Relaxed point defects in Ir2S3O12 (R-3)

Each is one defect in a periodic cell, named by the atoms that it adds and removes. Nearby atoms may have rearranged, and its site needn't be the most stable one. Unless it was free, the lattice is the bulk crystal's, which may come from another functional.

O in place of one S atom (Ir12O73S17, charge +1, atomic moments summing to 4.5 μB), loosely relaxed in r2SCAN:
102
Lattice="0 4.7167 -7.4023 0 9.4334 7.4023 12.2543 7.075 0" pbc="T T T"
Ir 8.168 9.423 -6.906
O 9.259 10.613 -5.656
S 5.283 9.171 -5.596
O 6.615 9.808 -5.632
S 1.669 7.111 -5.49
S 9.288 12.081 -5.543
O 1.279 5.702 -5.299
O 10.636 12.506 -5.121
O 5.354 8.036 -4.642
O 4.218 5.45 -4.534
O 8.273 12.464 -4.534
O 2.415 7.719 -4.345
Ir 0.009 4.594 -4.129
O 1.463 3.852 -3.46
Ir 8.152 14.152 -3.404
Ir 4.063 7.086 -3.347
O 10.92 10.603 -3.093
O 2.711 10.806 -2.903
O 5.644 11.142 -2.877
O 12.159 13.266 -2.859
O 5.689 6.397 -2.329
O 3.999 8.809 -2.259
O 9.768 13.399 -2.289
O 2.989 6.287 -2.193
O 6.801 13.202 -2.181
O 7.984 15.813 -2.192
O 12.106 8.707 -2.072
S 7.035 6.818 -1.88
S 11.061 9.725 -1.88
S 2.912 9.757 -1.88
S 11.124 13.782 -1.9
O 11.264 15.251 -1.882
O 7.075 8.286 -1.767
O 1.644 9.015 -1.773
O 7.726 11.01 -1.766
S 6.484 11.806 -1.845
O 11.844 18.01 -1.759
O 9.742 9.093 -1.746
O 3.305 3.842 -1.587
O 1.959 3.899 -1.311
O 11.372 10.479 -0.679
O 7.256 6.222 -0.564
Ir 0.033 9.348 -0.554
O 3.279 10.298 -0.579
O 3.257 13.342 -0.551
O 9.932 18.813 -0.569
Ir 8.165 9.47 -0.507
O 5.862 11.807 -0.521
O 11.385 13.294 -0.537
O 7.274 17.329 -0.53
O 1.755 4.823 -0.246
O 4.955 3.977 0.465
O 0.91 7.822 0.51
O 9.015 7.93 0.541
O 9.053 10.979 0.544
Ir 4.106 11.824 0.518
O 10.545 16.456 0.531
Ir 0.039 4.772 0.569
O 6.433 9.482 0.582
O 0.965 10.768 0.552
O 5.06 15.032 0.572
O 2.425 2.448 0.691
O 2.478 12.203 1.69
O 8.658 17.311 1.727
O 0.44 3.21 1.796
O 4.533 10.283 1.78
S 1.197 11.491 1.788
O 10.667 12.197 1.791
O 5.164 12.989 1.82
S 9.895 16.511 1.845
O 1.072 5.891 1.905
S 1.179 7.376 1.879
S 5.771 9.485 1.884
S 9.362 11.516 1.872
O 0.087 12.499 1.905
S 5.285 14.462 1.886
O 4.265 5.436 2.211
O 2.536 7.8 2.237
O 5.444 8.087 2.207
O 8.309 12.484 2.22
O 9.562 15.13 2.219
O 6.628 14.856 2.32
O 0.15 7.85 2.831
O 6.584 10.148 2.943
O 9.522 10.441 2.883
O 10.718 17.211 2.873
O 1.313 10.612 2.972
Ir 4.094 7.117 3.413
Ir 8.206 14.152 3.431
Ir 0.002 9.468 4.027
O 3.897 8.823 4.497
O 6.825 13.165 4.531
O 9.794 13.436 4.476
O 8.075 15.857 4.543
O 1.541 8.748 5.21
O 10.941 15.49 5.211
S 2.909 9.188 5.548
S 6.946 12.088 5.546
S 10.604 14.094 5.534
O 5.612 11.454 5.602
O 2.943 10.654 5.669
Ir 4.083 11.829 6.891

O in place of one S atom (Ir12O73S17, charge -1, atomic moments summing to 2.7 μB), loosely relaxed in r2SCAN:
102
Lattice="0 4.7167 -7.4023 0 9.4334 7.4023 12.2543 7.075 0" pbc="T T T"
Ir 8.184 9.441 -6.953
O 2.362 6.691 -6.72
O 6.594 9.894 -5.764
S 5.29 9.203 -5.659
O 9.295 10.634 -5.738
S 9.356 12.111 -5.632
O 10.758 12.534 -5.519
S 1.698 6.974 -5.443
O 1.362 5.711 -4.819
O 5.462 8.068 -4.73
O 2.593 7.827 -4.568
O 4.284 5.456 -4.481
O 8.547 12.439 -4.422
Ir 11.971 11.605 -3.997
Ir 4.102 7.172 -3.411
Ir 8.211 14.166 -3.395
O 10.537 10.57 -3.138
O 11.794 13.335 -2.988
O 2.722 10.895 -2.867
O 5.674 11.158 -2.888
O 0.465 3.519 -2.568
O 5.709 6.463 -2.36
O 4.03 8.915 -2.326
O 2.97 6.528 -2.186
O 6.784 13.244 -2.231
O 7.915 15.846 -2.228
S 7.071 6.858 -1.953
O 12.004 8.485 -1.983
O 9.585 13.544 -1.969
S 2.936 9.804 -1.885
S 11.197 9.781 -1.925
S 6.502 11.846 -1.862
O 3.382 3.774 -1.762
O 7.135 8.321 -1.839
O 1.665 9.065 -1.79
O 7.763 11.093 -1.779
S 11.031 13.82 -1.821
O 11.245 15.287 -1.799
O 11.854 17.993 -1.772
O 9.827 9.048 -1.642
O 2.201 4.478 -1.48
O 7.307 6.213 -0.668
Ir 8.204 9.512 -0.567
O 3.296 10.302 -0.562
O 11.489 13.254 -0.565
O 9.948 18.748 -0.579
Ir 0.081 9.365 -0.523
O 11.314 10.4 -0.548
O 5.853 11.869 -0.547
O 3.238 13.342 -0.536
O 7.234 17.349 -0.542
O 1.971 4.483 -0.114
O 4.882 4.004 0.422
Ir 0.118 4.656 0.534
O 0.975 7.826 0.489
O 6.363 9.466 0.464
Ir 4.099 11.833 0.547
O 8.762 7.93 0.558
O 0.997 10.821 0.585
O 9.004 10.973 0.588
O 5.018 15.074 0.588
O 10.591 16.472 0.556
O 10.692 12.195 1.73
O 8.671 17.328 1.702
O 0.485 3.083 1.776
S 5.81 9.482 1.812
O 4.575 10.302 1.815
O 2.497 12.191 1.79
O 5.177 13.01 1.817
S 9.899 16.516 1.844
O 1.184 5.871 1.855
S 1.232 7.338 1.853
S 1.21 11.462 1.883
S 9.406 11.514 1.878
S 5.289 14.485 1.886
O 0.086 12.386 2.115
O 4.283 5.451 2.208
O 2.576 7.824 2.226
O 5.487 8.096 2.195
O 9.548 15.121 2.165
O 8.341 12.468 2.259
O 6.663 14.864 2.252
O 0.183 7.799 2.789
O 6.734 10.126 2.779
O 9.606 10.456 2.915
O 10.692 17.172 2.912
O 1.375 10.482 2.984
Ir 4.115 7.133 3.404
Ir 8.217 14.159 3.404
Ir 12.252 16.486 4.029
O 8.082 15.906 4.436
O 3.907 8.813 4.518
O 6.812 13.223 4.526
O 9.785 13.403 4.465
O 1.543 8.692 5.204
O 10.906 15.452 5.191
S 6.899 12.129 5.524
S 10.605 14.056 5.519
S 2.893 9.165 5.551
O 2.903 10.63 5.64
O 5.553 11.528 5.573
Ir 3.985 11.832 6.875

Ir in place of one O atom (Ir13O71S18, charge +1), loosely relaxed in r2SCAN:
102
Lattice="0 4.7167 -7.4023 0 9.4334 7.4023 12.2543 7.075 0" pbc="T T T"
Ir 8.194 9.456 -6.908
O 2.391 6.763 -6.823
O 6.64 9.859 -5.667
O 9.311 10.614 -5.654
S 1.727 6.998 -5.555
S 5.357 9.135 -5.541
S 9.369 12.083 -5.532
O 10.728 12.492 -5.13
O 1.434 5.677 -5.008
O 2.608 7.839 -4.66
O 4.195 5.455 -4.512
O 5.557 8.058 -4.543
O 8.337 12.454 -4.521
Ir 0.017 4.638 -3.954
Ir 4.014 7.15 -3.405
Ir 8.163 14.154 -3.428
O 1.526 3.839 -2.897
O 7.961 6.457 -2.903
O 10.878 10.709 -2.887
O 2.655 10.824 -2.927
O 5.615 11.165 -2.87
O 0.05 6.302 -2.72
O 9.852 13.413 -2.413
O 4.018 8.892 -2.295
O 5.583 6.428 -2.233
O 12.055 8.666 -2.163
O 6.828 13.198 -2.183
O 8.01 15.841 -2.233
Ir 2.091 6.674 -1.936
S 6.959 6.829 -1.87
S 2.932 9.802 -1.906
S 2.259 4.567 -1.785
O 1.668 8.96 -1.777
O 9.682 9.004 -1.79
S 11.008 9.651 -1.848
O 7.699 10.987 -1.77
S 6.475 11.81 -1.843
S 11.101 13.824 -1.814
O 11.203 15.284 -1.759
O 11.831 18.016 -1.78
O 3.609 3.934 -1.746
O 7.015 8.3 -1.742
O 7.274 6.242 -0.568
O 3.208 10.349 -0.593
O 3.287 13.35 -0.6
O 7.326 17.356 -0.551
O 9.946 18.844 -0.576
O 1.65 4.172 -0.471
Ir 0.037 9.403 -0.515
Ir 8.162 9.45 -0.51
O 11.293 10.197 -0.519
O 5.846 11.834 -0.521
O 11.288 13.211 -0.514
O 0.861 7.785 0.448
O 0.888 10.933 0.539
O 9.024 11 0.537
Ir 12.217 11.681 0.544
Ir 4.087 11.841 0.532
O 10.537 16.501 0.518
O 4.993 3.868 0.554
O 9.083 7.955 0.563
O 6.446 9.535 0.612
O 4.983 15.011 0.565
O 0.464 3.044 1.735
O 1.122 5.81 1.741
O 2.484 12.227 1.739
O 8.665 17.345 1.735
S 1.198 7.282 1.808
O 4.515 10.285 1.788
O 10.676 12.193 1.79
O 5.144 12.992 1.828
S 9.888 16.531 1.841
S 5.758 9.492 1.894
S 1.201 11.507 1.851
S 9.359 11.525 1.86
S 5.237 14.469 1.898
O 2.57 7.718 2.1
O 4.302 5.376 2.244
O 5.438 8.078 2.177
O 0.12 12.466 2.174
O 8.321 12.496 2.231
O 9.541 15.146 2.187
O 6.593 14.866 2.286
O 0.214 7.744 2.806
O 9.522 10.436 2.86
O 1.387 10.466 2.89
O 10.733 17.19 2.868
O 6.545 10.13 2.99
Ir 4.087 7.099 3.369
Ir 8.178 14.18 3.416
Ir 0.026 9.415 3.977
O 3.887 8.815 4.425
O 6.814 13.187 4.523
O 9.762 13.46 4.474
O 1.553 8.751 5.197
O 10.935 15.499 5.175
S 2.927 9.188 5.5
S 6.977 12.111 5.534
S 10.593 14.111 5.52
O 3 10.659 5.588
O 5.659 11.454 5.621
Ir 4.097 11.797 6.879

Ir in place of one O atom (Ir13O71S18, charge -1), loosely relaxed in r2SCAN:
102
Lattice="0 4.7167 -7.4023 0 9.4334 7.4023 12.2543 7.075 0" pbc="T T T"
Ir 8.227 9.462 -6.862
O 6.571 9.81 -5.661
S 1.704 7.08 -5.583
S 5.275 9.137 -5.528
O 9.331 10.583 -5.538
S 9.373 12.049 -5.53
O 1.371 5.697 -5.205
O 10.718 12.524 -5.151
O 4.265 5.398 -4.558
O 2.557 7.758 -4.572
O 8.321 12.453 -4.566
O 5.481 8.08 -4.499
Ir 0.01 4.725 -3.994
Ir 4.094 7.069 -3.425
Ir 8.142 14.114 -3.42
O 1.564 4.019 -2.887
O 2.711 10.771 -2.88
O 10.886 10.778 -2.905
O 5.655 11.062 -2.905
O 12.058 13.531 -2.922
O 2.688 6.107 -2.251
O 5.579 6.38 -2.155
O 3.924 8.734 -2.21
O 12.097 8.735 -2.231
O 6.812 13.117 -2.208
O 9.705 13.472 -2.21
O 8.016 15.703 -2.182
S 2.412 4.711 -1.878
S 6.981 6.753 -1.872
S 2.888 9.713 -1.851
S 11.058 9.712 -1.882
S 6.49 11.723 -1.872
S 11.072 13.891 -1.874
O 3.671 3.955 -1.799
O 7.089 8.234 -1.827
O 9.753 9.029 -1.791
O 7.73 10.926 -1.784
O 11.132 15.381 -1.754
O 1.579 9.044 -1.734
O 11.948 18.198 -1.577
O 1.78 4.723 -0.554
O 11.409 10.265 -0.578
O 5.851 11.724 -0.559
O 3.174 13.257 -0.578
O 11.404 13.321 -0.574
O 7.313 6.25 -0.54
Ir 8.186 9.367 -0.542
Ir 0.024 9.461 -0.471
O 3.247 10.261 -0.547
O 7.078 17.586 -0.473
O 10.085 19.187 -0.316
O 2.322 2.325 0.499
Ir 0.012 4.708 0.505
O 9.1 7.859 0.532
O 6.434 9.377 0.541
O 9.117 10.859 0.493
Ir 4.107 11.794 0.516
O 4.778 14.921 0.452
O 4.83 3.89 0.596
O 0.856 7.87 0.573
O 0.982 10.879 0.637
O 10.503 16.518 0.557
O 0.457 3.162 1.747
O 4.552 10.232 1.748
O 10.669 12.152 1.74
O 5.227 12.991 1.718
O 1.12 5.841 1.789
S 5.778 9.416 1.846
S 9.354 11.47 1.798
O 2.573 12.185 1.808
S 5.24 14.476 1.77
O 8.627 17.31 1.772
S 1.181 7.317 1.882
S 1.271 11.494 1.925
S 9.861 16.502 1.884
O 8.274 12.435 2.039
O 6.576 14.979 2.019
O 2.551 7.743 2.22
O 5.435 8.03 2.197
O 0.211 12.477 2.22
O 4.229 5.387 2.257
O 9.552 15.126 2.25
O 0.193 7.695 2.92
O 6.602 10.088 2.883
O 9.494 10.432 2.862
O 10.71 17.193 2.894
O 1.426 10.48 2.994
Ir 4.088 7.056 3.419
Ir 8.078 14.036 3.355
Ir 0.001 9.406 3.999
O 6.594 13.101 4.313
O 3.939 8.753 4.508
O 7.916 15.728 4.49
Ir 9.338 12.575 4.984
O 10.841 15.484 5.097
O 1.559 8.735 5.157
S 2.921 9.145 5.519
S 7.064 12.282 5.527
O 3.017 10.614 5.598
O 5.768 11.459 5.697
S 10.553 14.125 5.684
Ir 4.12 11.81 6.834

Ir in place of one O atom (Ir13O71S18, charge -3), loosely relaxed in r2SCAN:
102
Lattice="0 4.7167 -7.4023 0 9.4334 7.4023 12.2543 7.075 0" pbc="T T T"
Ir 8.181 9.448 -6.892
O 2.361 6.704 -6.778
O 6.532 10.011 -5.818
S 5.321 9.177 -5.631
O 9.273 10.619 -5.628
S 1.731 7.03 -5.495
S 9.339 12.089 -5.498
O 10.72 12.489 -5.217
O 1.396 5.715 -4.951
O 5.646 8.086 -4.725
O 2.639 7.826 -4.644
O 4.232 5.367 -4.432
O 8.407 12.433 -4.389
Ir 12.22 11.783 -3.923
Ir 4.151 7.15 -3.41
Ir 8.187 14.182 -3.362
O 7.952 6.54 -3.006
O 5.772 11.198 -2.997
O 11.841 13.562 -3.02
O 1.476 3.95 -2.853
O 10.837 10.728 -2.872
O 2.763 10.81 -2.843
O 4.298 8.953 -2.387
O 5.645 6.432 -2.166
O 12.078 8.702 -2.186
O 7.986 15.88 -2.206
O 6.835 13.246 -2.145
O 9.607 13.524 -2.031
S 7.018 6.868 -1.897
O 1.955 8.787 -1.897
S 3.112 9.697 -1.921
S 6.527 11.824 -1.887
O 11.87 18.13 -1.856
O 3.547 3.819 -1.774
O 7.057 8.339 -1.767
O 9.72 8.977 -1.764
S 11.016 9.668 -1.849
O 7.782 11.049 -1.794
S 11.027 13.919 -1.838
S 2.273 4.677 -1.72
Ir 2.332 6.712 -1.724
O 11.13 15.372 -1.709
O 7.469 6.276 -0.651
O 3.336 10.201 -0.564
O 5.823 11.783 -0.619
O 3.189 13.246 -0.621
O 11.467 13.266 -0.609
Ir 0.068 9.543 -0.547
Ir 8.151 9.5 -0.504
O 11.3 10.214 -0.518
O 7.269 17.348 -0.505
O 9.986 18.815 -0.541
O 1.632 4.078 -0.445
O 4.881 3.952 0.462
O 0.92 7.926 0.499
O 0.956 11.075 0.506
Ir 12.245 11.707 0.524
O 8.938 7.975 0.644
O 6.374 9.542 0.577
O 9.01 11.014 0.592
Ir 4.084 11.772 0.552
O 4.908 14.962 0.612
O 10.413 16.542 0.664
O 1.131 5.858 1.713
O 0.473 3.091 1.767
S 1.184 7.334 1.811
O 10.647 12.267 1.772
O 5.168 12.936 1.834
S 5.754 9.481 1.895
O 4.499 10.252 1.876
S 1.225 11.53 1.868
S 9.37 11.551 1.904
O 2.532 12.21 1.87
S 5.209 14.414 1.93
S 9.735 16.563 1.926
O 8.497 17.39 1.879
O 4.251 5.367 2.247
O 2.538 7.74 2.223
O 5.468 8.062 2.175
O 9.406 15.15 2.229
O 0.16 12.465 2.267
O 8.293 12.472 2.305
O 6.586 14.834 2.258
O 0.148 7.732 2.805
O 1.337 10.387 2.813
O 6.607 10.12 2.928
O 9.575 10.472 2.907
O 10.547 17.193 3.014
Ir 4.117 7.082 3.386
Ir 8.124 14.187 3.455
Ir 12.209 16.496 3.958
O 3.927 8.794 4.468
O 9.741 13.512 4.506
O 6.743 13.186 4.582
O 1.551 8.712 5.084
O 10.862 15.576 5.224
S 2.898 9.137 5.492
S 10.601 14.153 5.536
O 2.944 10.604 5.615
S 6.922 12.109 5.575
O 5.631 11.41 5.662
Ir 4.025 11.776 6.892

Ir in place of one O atom (Ir13O71S18, charge -2, atomic moments summing to 1 μB), loosely relaxed in r2SCAN:
102
Lattice="0 4.7167 -7.4023 0 9.4334 7.4023 12.2543 7.075 0" pbc="T T T"
Ir 8.19 9.453 -6.9
O 2.353 6.702 -6.785
O 6.557 9.995 -5.84
S 5.33 9.173 -5.649
O 9.27 10.625 -5.632
S 1.738 7.025 -5.493
S 9.337 12.094 -5.499
O 10.716 12.496 -5.224
O 1.401 5.711 -4.944
O 2.655 7.826 -4.654
O 5.652 8.092 -4.733
O 4.238 5.371 -4.435
O 8.401 12.44 -4.393
Ir 12.215 11.786 -3.921
Ir 4.158 7.157 -3.41
Ir 8.179 14.179 -3.356
O 7.949 6.538 -3.016
O 5.764 11.192 -2.992
O 11.829 13.551 -3.016
O 10.831 10.734 -2.858
O 2.778 10.823 -2.863
O 1.449 3.958 -2.823
O 4.297 8.958 -2.382
O 5.647 6.433 -2.158
O 12.043 8.694 -2.174
O 7.983 15.879 -2.211
O 6.825 13.237 -2.137
O 9.589 13.512 -2.026
S 7.021 6.861 -1.9
O 1.946 8.807 -1.916
S 3.111 9.707 -1.933
S 6.504 11.822 -1.875
O 3.53 3.831 -1.767
O 7.068 8.334 -1.764
S 11.007 9.681 -1.83
S 11.012 13.903 -1.834
O 11.845 18.115 -1.84
S 2.26 4.693 -1.702
Ir 2.334 6.706 -1.734
O 9.694 9.003 -1.726
O 7.752 11.04 -1.747
O 11.112 15.358 -1.706
O 7.481 6.271 -0.657
O 3.316 10.218 -0.573
O 5.786 11.785 -0.612
O 3.174 13.258 -0.592
O 11.452 13.252 -0.606
Ir 0.07 9.509 -0.549
Ir 8.151 9.484 -0.492
O 11.31 10.22 -0.504
O 7.283 17.356 -0.515
O 9.985 18.837 -0.527
O 1.646 4.103 -0.411
O 4.891 3.953 0.445
O 0.932 7.899 0.489
O 6.388 9.537 0.543
O 0.951 11.052 0.505
Ir 12.245 11.71 0.542
Ir 4.073 11.79 0.537
O 8.931 7.97 0.636
O 9.008 10.996 0.606
O 4.91 14.971 0.607
O 10.402 16.539 0.654
O 1.135 5.856 1.733
O 0.483 3.094 1.777
S 1.194 7.33 1.814
O 4.526 10.271 1.822
O 2.56 12.173 1.842
O 10.646 12.25 1.791
O 5.163 12.943 1.822
S 5.776 9.487 1.869
S 1.233 11.509 1.861
S 9.368 11.54 1.918
S 5.213 14.423 1.923
S 9.745 16.564 1.922
O 8.514 17.401 1.87
O 4.277 5.387 2.22
O 2.546 7.747 2.221
O 5.472 8.079 2.164
O 6.596 14.833 2.24
O 9.414 15.155 2.24
O 0.2 12.468 2.268
O 8.292 12.466 2.312
O 0.155 7.743 2.8
O 1.347 10.377 2.82
O 6.629 10.127 2.895
O 9.567 10.459 2.924
O 10.569 17.198 3.003
Ir 4.125 7.089 3.375
Ir 8.122 14.186 3.448
Ir 12.212 16.494 3.964
O 3.934 8.774 4.494
O 9.714 13.508 4.527
O 6.747 13.197 4.571
O 1.551 8.7 5.094
O 10.859 15.571 5.216
S 2.895 9.132 5.503
S 10.587 14.154 5.542
O 2.94 10.596 5.617
S 6.925 12.117 5.567
O 5.63 11.429 5.655
Ir 4.028 11.776 6.888

S in place of one O atom (Ir12O71S19, charge -2, atomic moments summing to 1.9 μB), loosely relaxed in r2SCAN:
102
Lattice="0 4.7167 -7.4023 0 9.4334 7.4023 12.2543 7.075 0" pbc="T T T"
Ir 8.178 9.411 -6.901
O 1.742 6.327 -6.833
S 5.331 9.217 -5.616
O 6.675 9.848 -5.586
O 9.256 10.554 -5.618
S 1.487 6.728 -5.487
S 9.298 12.021 -5.458
O 0.266 7.498 -5.293
O 10.661 12.409 -5.085
O 2.625 7.586 -4.906
O 5.413 8.049 -4.709
O 1.49 5.503 -4.638
O 8.291 12.369 -4.425
Ir 12.162 11.665 -3.837
Ir 4.043 7.085 -3.538
Ir 8.177 14.155 -3.432
O 10.697 10.59 -2.899
O 5.653 11.144 -2.923
O 2.68 10.925 -2.848
O 1.445 3.963 -2.689
O 12.008 13.342 -2.721
O 3.864 8.839 -2.414
O 2.674 6.125 -2.321
O 8.227 15.887 -2.334
O 3.824 3.974 -2.224
O 5.578 6.477 -2.221
O 6.831 13.17 -2.199
O 9.627 13.486 -2.195
O 12.111 8.73 -2.112
S 2.546 4.686 -1.985
S 6.96 6.81 -1.87
S 2.859 9.779 -1.918
S 6.495 11.779 -1.877
O 1.562 9.079 -1.808
S 11.041 9.687 -1.766
O 7.717 10.954 -1.764
S 10.995 13.859 -1.762
O 11.163 15.346 -1.821
O 11.83 18.035 -1.762
O 7.076 8.278 -1.737
O 9.794 8.918 -1.541
O 7.269 6.2 -0.576
O 3.26 10.247 -0.585
O 11.447 10.391 -0.579
O 5.829 11.785 -0.577
O 3.377 13.459 -0.602
O 7.402 17.271 -0.598
O 9.933 18.835 -0.568
Ir 0.011 9.389 -0.518
Ir 8.163 9.437 -0.455
O 11.174 13.348 -0.438
S 2.291 4.367 -0.021
O 5.115 4.116 0.388
O 0.87 7.825 0.549
O 6.353 9.498 0.508
Ir 4.067 11.848 0.456
O 0.906 10.878 0.599
O 9.076 10.978 0.552
O 10.528 16.497 0.564
Ir 0.238 4.637 0.675
O 8.962 7.91 0.659
O 4.908 15.315 0.658
O 5.221 13.07 1.592
O 2.497 12.231 1.719
S 5.741 9.519 1.837
O 4.508 10.33 1.761
O 10.692 12.193 1.838
S 5.269 14.534 1.81
O 8.646 17.321 1.772
S 1.208 7.366 1.904
S 1.218 11.507 1.879
S 9.415 11.517 1.884
S 9.881 16.517 1.875
O 1.191 5.906 1.985
O 4.303 5.46 2.216
O 2.561 7.886 2.213
O 5.411 8.12 2.17
O 0.144 12.448 2.222
O 8.314 12.449 2.234
O 6.668 14.861 2.17
O 9.536 15.132 2.215
O 6.615 10.149 2.844
O 0.198 7.82 2.892
O 9.554 10.399 2.861
O 4.331 14.759 2.942
O 10.71 17.184 2.911
O 1.428 10.506 2.962
Ir 4.079 7.161 3.405
Ir 8.16 14.141 3.404
Ir 0.035 9.475 4.038
O 3.874 8.911 4.42
O 6.81 13.11 4.506
O 9.766 13.48 4.483
O 7.949 15.859 4.489
O 10.933 15.516 5.213
O 1.567 8.834 5.265
S 2.947 9.314 5.522
S 7.06 11.997 5.483
S 10.593 14.119 5.531
O 3.002 10.769 5.59
O 5.88 11.181 5.555
Ir 4.09 12.094 6.763

S in place of one O atom (Ir12O71S19, charge -1, atomic moments summing to 1 μB), loosely relaxed in r2SCAN:
102
Lattice="0 4.7167 -7.4023 0 9.4334 7.4023 12.2543 7.075 0" pbc="T T T"
Ir 8.173 9.388 -6.928
O 6.647 9.886 -5.673
S 5.339 9.191 -5.616
O 9.273 10.543 -5.648
S 1.598 7 -5.531
S 9.295 12.008 -5.487
O 10.67 12.442 -5.173
O 1.286 5.669 -4.979
O 2.518 7.769 -4.621
O 5.521 8.108 -4.615
O 8.337 12.333 -4.4
Ir 12.166 11.739 -3.917
Ir 4.108 7.106 -3.549
Ir 8.211 14.109 -3.392
O 10.769 10.667 -2.895
O 2.691 10.794 -2.858
O 5.668 11.106 -2.925
O 1.453 3.984 -2.775
O 12.019 13.435 -2.818
O 2.691 6.087 -2.52
O 5.662 6.387 -2.351
O 3.922 8.755 -2.283
O 8.261 15.874 -2.329
O 6.833 13.148 -2.178
O 3.767 3.93 -2.089
O 12.102 8.768 -2.065
O 9.678 13.458 -2.101
S 2.516 4.709 -2.025
S 7.012 6.783 -1.936
S 2.889 9.707 -1.862
S 6.487 11.754 -1.868
O 7.059 8.251 -1.78
S 11.014 9.719 -1.781
O 7.715 10.936 -1.767
S 11.057 13.862 -1.774
O 1.589 9.008 -1.736
O 11.153 15.337 -1.713
O 11.87 18.045 -1.748
O 9.75 8.976 -1.619
O 7.293 6.161 -0.646
O 5.823 11.747 -0.568
O 7.377 17.225 -0.58
O 9.922 18.765 -0.587
Ir 0.033 9.423 -0.475
Ir 8.119 9.408 -0.482
O 3.259 10.232 -0.547
O 11.323 10.391 -0.528
O 11.372 13.313 -0.461
O 3.274 13.367 -0.548
S 2.124 4.913 -0.098
O 5.042 3.984 0.452
O 6.328 9.412 0.504
Ir 4.086 11.806 0.512
O 5.055 15.103 0.517
O 2.15 2.051 0.573
Ir 0.001 4.721 0.634
O 0.81 7.875 0.639
O 8.907 7.886 0.643
O 0.939 10.92 0.594
O 8.938 10.951 0.58
O 10.572 16.595 0.626
O 5.235 12.992 1.693
O 0.359 3.123 1.85
O 4.545 10.285 1.812
O 2.529 12.206 1.791
O 10.561 12.206 1.795
S 5.313 14.47 1.79
O 8.627 17.329 1.783
S 5.76 9.444 1.856
S 1.225 11.517 1.899
S 9.306 11.477 1.898
S 9.879 16.556 1.908
O 0.937 5.897 2.017
S 1.109 7.367 1.976
O 4.283 5.42 2.19
O 5.412 8.058 2.207
O 0.154 12.48 2.204
O 6.676 14.838 2.215
O 9.566 15.147 2.186
O 2.496 7.75 2.278
O 8.237 12.406 2.304
O 6.682 10.066 2.83
O 4.285 14.831 2.807
O 9.548 10.37 2.865
O 0.132 7.836 2.982
O 1.378 10.496 2.967
O 10.65 17.217 2.996
Ir 4.071 7.069 3.423
Ir 8.219 14.154 3.4
Ir 12.252 16.57 4.089
O 9.85 13.5 4.435
O 3.889 8.771 4.493
O 6.892 13.161 4.539
O 8.052 15.884 4.453
O 1.54 8.765 5.248
O 10.942 15.536 5.298
O 5.898 11.207 5.425
S 2.924 9.205 5.542
S 7.093 11.999 5.462
S 10.62 14.116 5.539
O 3 10.66 5.572
Ir 4.147 11.905 6.758

S in place of one Ir atom (Ir11O72S19, charge +1), loosely relaxed in r2SCAN:
102
Lattice="0 4.7167 -7.4023 0 9.4334 7.4023 12.2543 7.075 0" pbc="T T T"
Ir 8.193 9.442 -6.902
O 6.606 9.839 -5.696
O 9.25 10.645 -5.654
S 5.306 9.161 -5.569
S 1.785 7.136 -5.513
S 9.284 12.124 -5.541
O 1.55 5.802 -5.039
O 10.551 12.541 -4.989
O 2.695 7.899 -4.608
O 8.149 12.499 -4.638
O 4.321 5.419 -4.488
O 5.517 8.138 -4.498
S 0.003 4.679 -3.634
Ir 4.152 7.138 -3.423
Ir 8.074 14.139 -3.433
O 2.7 10.773 -2.926
O 5.633 11.104 -2.914
O 1.334 4.104 -2.844
O 11.102 10.919 -2.828
O 12.115 13.184 -2.807
O 2.711 6.105 -2.283
O 12.102 8.721 -2.256
O 9.688 13.4 -2.297
O 5.624 6.411 -2.169
O 3.957 8.786 -2.201
O 6.734 13.188 -2.206
O 7.979 15.799 -2.204
S 7.01 6.821 -1.864
O 9.747 9.197 -1.868
S 2.877 9.735 -1.88
S 6.44 11.785 -1.869
O 11.257 15.203 -1.863
O 3.499 3.854 -1.848
S 2.39 4.787 -1.802
O 7.081 8.297 -1.777
O 1.59 9.013 -1.785
S 11.118 9.658 -1.783
O 7.703 11.024 -1.767
S 10.985 13.781 -1.8
O 11.8 17.989 -1.806
O 7.357 6.262 -0.563
O 3.157 10.304 -0.565
O 5.797 11.775 -0.56
O 7.301 17.357 -0.563
O 1.711 4.836 -0.54
Ir 0.013 9.382 -0.542
Ir 8.181 9.472 -0.527
O 11.464 10.207 -0.504
O 11.252 13.184 -0.519
O 3.218 13.328 -0.542
O 9.967 18.824 -0.523
O 2.278 2.454 0.494
O 4.951 3.853 0.542
O 0.803 7.814 0.543
O 9.106 7.964 0.502
O 0.802 10.92 0.516
O 9.126 10.971 0.525
Ir 4.051 11.79 0.508
O 4.936 15.017 0.543
O 10.494 16.42 0.498
Ir 0 4.683 0.629
O 6.462 9.454 0.567
O 4.51 10.22 1.713
O 2.472 12.101 1.749
O 8.654 17.32 1.745
O 1.133 5.83 1.824
S 5.755 9.445 1.848
O 5.159 12.971 1.758
S 5.269 14.44 1.848
S 9.866 16.484 1.824
O 0.499 3.185 1.872
S 1.182 7.311 1.865
S 1.18 11.382 1.867
S 9.373 11.487 1.877
O 10.712 12.133 1.877
O 6.658 14.827 2.15
O 4.263 5.427 2.163
O 2.551 7.738 2.158
O 5.428 8.05 2.169
O 8.337 12.478 2.187
O 9.514 15.101 2.185
O 0.175 12.27 2.404
O 1.425 10.23 2.793
O 10.738 17.128 2.84
O 0.193 7.67 2.917
O 6.52 10.137 2.93
O 9.466 10.405 2.878
Ir 4.078 7.074 3.383
Ir 8.152 14.146 3.399
Ir 0.022 9.352 3.971
O 3.878 8.763 4.499
O 6.777 13.127 4.496
O 9.691 13.451 4.534
O 7.967 15.862 4.47
O 1.524 8.695 5.211
O 10.903 15.488 5.199
S 2.89 9.14 5.54
S 6.944 12.079 5.54
S 10.568 14.094 5.546
O 2.929 10.618 5.624
O 5.632 11.407 5.641
Ir 4.046 11.782 6.872
